Crystal record: K2CsOBr (P4/mmm)

This crystal was derived from K2NaOBr (P4/mmm; itself a constructed crystal) by replacing Na by Cs.

Method
VASP relaxed the cell in PBEsol, with PBE PAW potentials (O, K_sv, Br, Cs_sv), a 520 eV cutoff, Gaussian smearing of 0.02 eV. That geometry also served for the hybrid HSE06 (Quantum ESPRESSO). A copy was also relaxed with the machine-learned potential MACE-MPA-0.

Computing times, on virtual CPUs of a shared Intel Xeon server
Method | k-points | One run
PBEsol (VASP) | 5×5×6 | not given
r2SCAN (VASP) | 5×5×6 | not given
HSE06 (Quantum ESPRESSO) | 3×3×3 | 3.6 min on 6 CPUs
DD-RSH-CAM (VASP) | 3×3×3 | not given
MACE-MPA-0 | n/a | under 1 s on 1 CPU
One run is the wall time to compute the 5-atom cell from scratch, at fixed geometry with those k-points, plus any analysis of its bands, orbitals and charges, which differs between methods. One run of DD-RSH-CAM (VASP) leaves out the run for its permittivity.

The cell's proportions changed by 31% as it relaxed. A machine-learned potential finds that this structure, once disturbed, distorts and gains at least 11 meV per atom. The formation energy's elemental references include the Br2 molecule.

Structure
{"space_group": "P4/mmm (No. 123)", "abc_angstrom": [5.213, 5.213, 5.764], "angles": [90, 90, 90], "sites": [["O", "1b", 0, 0, 0.5], ["Cs", "1a", 0, 0, 0], ["K", "2e", 0, 0.5, 0.5], ["Br", "1c", 0.5, 0.5, 0]]}

Properties
Property | PBEsol | HSE06 | MACE-MPA-0
Band gap (eV) | 0.41 | 1.56 | n/a
Formation energy (eV/atom) | −1.375 | n/a | −1.397
Volume per atom (Å³) | 31.33 | n/a | 33.10
Bulk modulus (GPa) | 20 | n/a | 20
Harmonic-mean electron mass (m_e) | 0.334 | n/a | n/a

In PBEsol the gap is direct; the valence edge is mainly O p. The hybrid DD-RSH-CAM in the program VASP disagrees on the band gap, giving 3.05 eV.

Stability
At 0 K, PBEsol finds it unstable, with imaginary vibration at the zone centre (down to 37i cm⁻¹).